Relaxed structures from a DFT study of the reaction C (adatom) + Si (top layer) → C (top layer) + Si (adatom) (incorporation of an adatom) on clean Si(001)-2×1, strained by +3.0% in its plane

They can include metastable forms and reference structures, such as a clean host or a free molecule. Learned potentials proposed many of the starting structures, and made any amorphous part.

A slab (CH32Si112), relaxed in r2SCAN+rVV10 with the first 64 atoms held:
145
Lattice="15.836 0 0 0 15.836 0 0 0 22.5" pbc="T T F"
H 1.98 0.826 6
H 5.939 0.826 6
H 9.898 0.826 6
H 13.857 0.826 6
H 1.98 3.134 6
H 5.939 3.134 6
H 9.898 3.134 6
H 13.857 3.134 6
H 1.98 4.785 6
H 5.939 4.785 6
H 9.898 4.785 6
H 13.857 4.785 6
H 1.98 7.093 6
H 5.939 7.093 6
H 9.898 7.093 6
H 13.857 7.093 6
H 1.98 8.743 6
H 5.939 8.743 6
H 9.898 8.743 6
H 13.857 8.743 6
H 1.98 11.052 6
H 5.939 11.052 6
H 9.898 11.052 6
H 13.857 11.052 6
H 1.98 12.703 6
H 5.939 12.703 6
H 9.898 12.703 6
H 13.857 12.703 6
H 1.98 15.011 6
H 5.939 15.011 6
H 9.898 15.011 6
H 13.857 15.011 6
Si 1.98 1.98 6.943
Si 5.939 1.98 6.943
Si 9.898 1.98 6.943
Si 13.857 1.98 6.943
Si 1.98 5.939 6.943
Si 5.939 5.939 6.943
Si 9.898 5.939 6.943
Si 13.857 5.939 6.943
Si 1.98 9.898 6.943
Si 5.939 9.898 6.943
Si 9.898 9.898 6.943
Si 13.857 9.898 6.943
Si 1.98 13.857 6.943
Si 5.939 13.857 6.943
Si 9.898 13.857 6.943
Si 13.857 13.857 6.943
Si 0 1.98 8.273
Si 3.959 1.98 8.273
Si 7.918 1.98 8.273
Si 11.877 1.98 8.273
Si 0 5.939 8.273
Si 3.959 5.939 8.273
Si 7.918 5.939 8.273
Si 11.877 5.939 8.273
Si 0 9.898 8.273
Si 3.959 9.898 8.273
Si 7.918 9.898 8.273
Si 11.877 9.898 8.273
Si 0 13.857 8.273
Si 3.959 13.857 8.273
Si 7.918 13.857 8.273
Si 11.877 13.857 8.273
Si 7.879 0.002 9.616
Si 11.883 0.003 9.614
Si 4.021 3.968 9.602
Si 7.886 3.956 9.59
Si 11.928 3.956 9.597
Si 15.817 3.965 9.609
Si 3.971 7.917 9.596
Si 7.868 7.918 9.589
Si 11.911 7.918 9.573
Si 15.781 7.915 9.593
Si 4.024 11.869 9.607
Si 7.896 11.881 9.6
Si 11.919 11.881 9.607
Si 15.814 11.873 9.612
Si 3.98 15.834 9.602
Si 15.786 15.833 9.589
Si 1.952 -0.002 10.819
Si 9.905 3.913 10.795
Si 2.012 3.965 10.824
Si 1.946 7.916 10.821
Si 9.901 7.923 10.773
Si 2.011 11.87 10.826
Si 9.905 11.937 10.83
Si 9.876 0.019 10.881
Si 5.968 3.981 11.046
Si 13.869 3.962 11.044
Si 5.91 7.914 11.018
Si 13.831 7.909 11.02
Si 5.921 15.83 11.037
Si 13.843 15.828 11.013
Si 5.975 11.853 11.056
Si 13.863 11.868 11.052
Si 9.887 5.91 11.992
Si 9.893 9.926 12.028
Si 1.98 1.98 12.101
Si 1.979 5.942 12.113
Si 1.981 9.891 12.11
Si 1.979 13.854 12.105
Si 9.889 2.006 12.156
Si 9.882 13.878 12.166
Si 5.92 1.988 12.403
Si 13.878 1.962 12.397
Si 5.976 5.978 12.445
Si 13.836 5.953 12.435
Si 5.971 9.847 12.443
Si 13.852 9.862 12.425
Si 5.932 13.843 12.424
Si 13.861 13.864 12.421
Si 0.133 1.879 13.614
Si 11.788 2.003 13.596
Si 3.827 2.083 13.615
Si 8.001 2.076 13.616
Si 3.844 5.852 13.628
Si 11.657 5.899 13.569
Si 0.12 6.044 13.635
Si 8.164 6.219 13.56
Si 8.134 9.611 13.58
Si 0.125 9.779 13.632
Si 11.709 9.919 13.581
Si 3.842 9.974 13.626
Si 3.826 13.75 13.622
Si 11.762 13.882 13.634
Si 0.13 13.954 13.619
Si 8.017 13.849 13.653
C 8.806 7.917 14.115
Si 10.608 7.918 14.22
Si 2.957 0 14.327
Si 1.003 3.964 14.327
Si 2.939 7.912 14.347
Si 0.992 11.865 14.326
Si 8.735 11.753 14.558
Si 11.02 11.887 14.648
Si 11.047 0.04 14.683
Si 8.712 0.059 14.717
Si 8.615 4.112 14.74
Si 11.158 3.941 14.808
Si 0.734 0 14.967
Si 3.231 3.964 14.971
Si 0.711 7.912 15.015
Si 3.217 11.864 14.961
Si 9.774 3.023 16.401

A slab (CH32Si112), relaxed in r2SCAN+rVV10 with the first 64 atoms held:
145
Lattice="15.836 0 0 0 15.836 0 0 0 22.5" pbc="T T F"
H 1.98 0.826 6
H 5.939 0.826 6
H 9.898 0.826 6
H 13.857 0.826 6
H 1.98 3.134 6
H 5.939 3.134 6
H 9.898 3.134 6
H 13.857 3.134 6
H 1.98 4.785 6
H 5.939 4.785 6
H 9.898 4.785 6
H 13.857 4.785 6
H 1.98 7.093 6
H 5.939 7.093 6
H 9.898 7.093 6
H 13.857 7.093 6
H 1.98 8.743 6
H 5.939 8.743 6
H 9.898 8.743 6
H 13.857 8.743 6
H 1.98 11.052 6
H 5.939 11.052 6
H 9.898 11.052 6
H 13.857 11.052 6
H 1.98 12.703 6
H 5.939 12.703 6
H 9.898 12.703 6
H 13.857 12.703 6
H 1.98 15.011 6
H 5.939 15.011 6
H 9.898 15.011 6
H 13.857 15.011 6
Si 1.98 1.98 6.943
Si 5.939 1.98 6.943
Si 9.898 1.98 6.943
Si 13.857 1.98 6.943
Si 1.98 5.939 6.943
Si 5.939 5.939 6.943
Si 9.898 5.939 6.943
Si 13.857 5.939 6.943
Si 1.98 9.898 6.943
Si 5.939 9.898 6.943
Si 9.898 9.898 6.943
Si 13.857 9.898 6.943
Si 1.98 13.857 6.943
Si 5.939 13.857 6.943
Si 9.898 13.857 6.943
Si 13.857 13.857 6.943
Si 0 1.98 8.273
Si 3.959 1.98 8.273
Si 7.918 1.98 8.273
Si 11.877 1.98 8.273
Si 0 5.939 8.273
Si 3.959 5.939 8.273
Si 7.918 5.939 8.273
Si 11.877 5.939 8.273
Si 0 9.898 8.273
Si 3.959 9.898 8.273
Si 7.918 9.898 8.273
Si 11.877 9.898 8.273
Si 0 13.857 8.273
Si 3.959 13.857 8.273
Si 7.918 13.857 8.273
Si 11.877 13.857 8.273
Si 7.862 -0.001 9.605
Si 11.885 0 9.609
Si 15.78 0.001 9.597
Si 4.027 3.966 9.608
Si 7.899 3.958 9.599
Si 11.934 3.957 9.601
Si 15.813 3.966 9.616
Si 3.962 7.915 9.587
Si 7.869 7.923 9.593
Si 11.899 7.918 9.586
Si 15.781 7.912 9.588
Si 4.025 11.872 9.605
Si 7.889 11.88 9.591
Si 11.935 11.879 9.595
Si 15.821 11.874 9.608
Si 3.984 15.833 9.61
Si 1.951 0 10.823
Si 9.862 0 10.845
Si 9.922 3.924 10.812
Si 2.013 3.964 10.826
Si 1.943 7.914 10.817
Si 9.888 7.932 10.806
Si 2.015 11.872 10.825
Si 9.914 11.916 10.791
Si 13.83 0.007 11.031
Si 5.897 7.914 10.997
Si 13.837 7.903 11.01
Si 13.874 11.865 11.042
Si 5.981 3.977 11.058
Si 13.864 3.976 11.063
Si 5.974 11.855 11.053
Si 5.928 15.826 11.058
Si 9.906 5.918 12.041
Si 9.87 9.951 12.039
Si 1.979 1.98 12.105
Si 9.877 1.977 12.128
Si 1.975 5.943 12.113
Si 1.981 9.889 12.105
Si 9.867 13.85 12.11
Si 1.984 13.855 12.107
Si 5.942 1.986 12.431
Si 13.851 1.983 12.433
Si 5.963 5.99 12.431
Si 5.956 9.843 12.415
Si 13.871 9.854 12.4
Si 13.871 13.859 12.412
Si 13.821 5.974 12.46
Si 5.961 13.828 12.45
Si 0.13 1.885 13.624
Si 8.037 1.941 13.647
Si 3.829 2.082 13.622
Si 11.736 2.091 13.633
Si 3.84 5.855 13.625
Si 11.658 5.924 13.647
Si 0.118 6.05 13.636
Si 8.115 6.265 13.571
Si 8.099 9.638 13.553
Si 0.13 9.779 13.623
Si 11.731 9.937 13.552
Si 3.841 9.975 13.614
Si 3.837 13.748 13.626
Si 11.744 13.852 13.583
Si 0.136 13.955 13.626
Si 8.087 13.822 13.665
C 8.778 7.946 14.086
Si 1.005 3.972 14.33
Si 2.937 7.915 14.341
Si 10.576 7.982 14.318
Si 1.004 11.863 14.323
Si 2.957 15.833 14.33
Si 10.821 0.038 14.363
Si 8.875 4.094 14.357
Si 11.153 11.873 14.731
Si 8.606 11.699 14.79
Si 11.093 3.997 14.907
Si 8.61 15.814 14.939
Si 0.734 0.002 14.976
Si 3.232 3.968 14.972
Si 0.713 7.918 15.015
Si 3.227 11.859 14.963
Si 9.996 10.771 16.371

A slab (CH32Si112), relaxed in r2SCAN+rVV10 with the first 64 atoms held:
145
Lattice="15.836 0 0 0 15.836 0 0 0 22.5" pbc="T T F"
H 1.98 0.826 6
H 5.939 0.826 6
H 9.898 0.826 6
H 13.857 0.826 6
H 1.98 3.134 6
H 5.939 3.134 6
H 9.898 3.134 6
H 13.857 3.134 6
H 1.98 4.785 6
H 5.939 4.785 6
H 9.898 4.785 6
H 13.857 4.785 6
H 1.98 7.093 6
H 5.939 7.093 6
H 9.898 7.093 6
H 13.857 7.093 6
H 1.98 8.743 6
H 5.939 8.743 6
H 9.898 8.743 6
H 13.857 8.743 6
H 1.98 11.052 6
H 5.939 11.052 6
H 9.898 11.052 6
H 13.857 11.052 6
H 1.98 12.703 6
H 5.939 12.703 6
H 9.898 12.703 6
H 13.857 12.703 6
H 1.98 15.011 6
H 5.939 15.011 6
H 9.898 15.011 6
H 13.857 15.011 6
Si 1.98 1.98 6.943
Si 5.939 1.98 6.943
Si 9.898 1.98 6.943
Si 13.857 1.98 6.943
Si 1.98 5.939 6.943
Si 5.939 5.939 6.943
Si 9.898 5.939 6.943
Si 13.857 5.939 6.943
Si 1.98 9.898 6.943
Si 5.939 9.898 6.943
Si 9.898 9.898 6.943
Si 13.857 9.898 6.943
Si 1.98 13.857 6.943
Si 5.939 13.857 6.943
Si 9.898 13.857 6.943
Si 13.857 13.857 6.943
Si 0 1.98 8.273
Si 3.959 1.98 8.273
Si 7.918 1.98 8.273
Si 11.877 1.98 8.273
Si 0 5.939 8.273
Si 3.959 5.939 8.273
Si 7.918 5.939 8.273
Si 11.877 5.939 8.273
Si 0 9.898 8.273
Si 3.959 9.898 8.273
Si 7.918 9.898 8.273
Si 11.877 9.898 8.273
Si 0 13.857 8.273
Si 3.959 13.857 8.273
Si 7.918 13.857 8.273
Si 11.877 13.857 8.273
Si 15.818 0.001 9.606
Si 3.989 3.967 9.617
Si 7.886 3.966 9.62
Si 11.893 3.961 9.608
Si 15.768 3.968 9.613
Si 3.991 7.912 9.566
Si 7.889 7.912 9.579
Si 11.931 7.915 9.579
Si 15.828 7.909 9.588
Si 3.984 11.876 9.608
Si 7.855 11.885 9.585
Si 11.904 11.884 9.586
Si 15.788 11.88 9.589
Si 4.025 15.829 9.606
Si 7.907 15.829 9.619
Si 11.906 15.829 9.63
Si 2.013 0 10.824
Si 1.949 3.962 10.824
Si 2.007 7.913 10.818
Si 9.917 7.899 10.78
Si 1.954 11.876 10.82
Si 9.873 11.924 10.777
Si 9.897 3.954 10.866
Si 9.899 15.812 10.907
Si 13.874 0.01 11.043
Si 5.917 7.899 10.964
Si 13.889 7.897 10.994
Si 5.929 11.859 11.046
Si 13.844 11.887 11.012
Si 5.941 3.979 11.065
Si 13.81 3.986 11.068
Si 5.978 15.815 11.056
Si 9.815 9.922 11.929
Si 1.98 1.981 12.108
Si 1.972 5.94 12.112
Si 9.918 5.955 12.119
Si 1.977 9.894 12.098
Si 1.99 13.854 12.105
Si 9.904 1.991 12.161
Si 9.897 13.802 12.179
Si 13.905 9.87 12.328
Si 5.938 1.974 12.421
Si 13.852 1.994 12.437
Si 5.943 6.002 12.428
Si 5.911 9.829 12.362
Si 13.876 13.854 12.42
Si 13.816 5.994 12.47
Si 5.967 13.818 12.462
Si 11.729 9.917 13.334
Si 8.04 9.603 13.438
Si 3.832 1.887 13.621
Si 0.131 2.082 13.627
Si 8.025 2.068 13.636
Si 0.113 5.852 13.63
Si 3.829 6.058 13.625
Si 8.082 6.274 13.585
Si 3.829 9.779 13.611
Si 0.126 9.987 13.61
Si 0.142 13.752 13.623
Si 3.839 13.942 13.627
Si 11.775 13.952 13.641
Si 11.759 1.924 13.665
Si 11.679 6.122 13.722
Si 8.071 13.681 13.745
C 8.681 7.959 14.056
Si 1.009 0 14.333
Si 2.962 3.974 14.33
Si 1.008 7.918 14.336
Si 2.955 11.859 14.321
Si 8.962 15.812 14.314
Si 10.917 4.005 14.358
Si 10.456 8.196 14.518
Si 11.187 11.824 14.473
Si 8.679 4.146 14.633
Si 8.712 11.478 14.746
Si 3.234 -0.001 14.966
Si 11.173 0.005 14.974
Si 0.735 3.967 14.973
Si 3.23 7.924 15
Si 0.727 11.864 14.973
Si 10.339 10.307 16.029
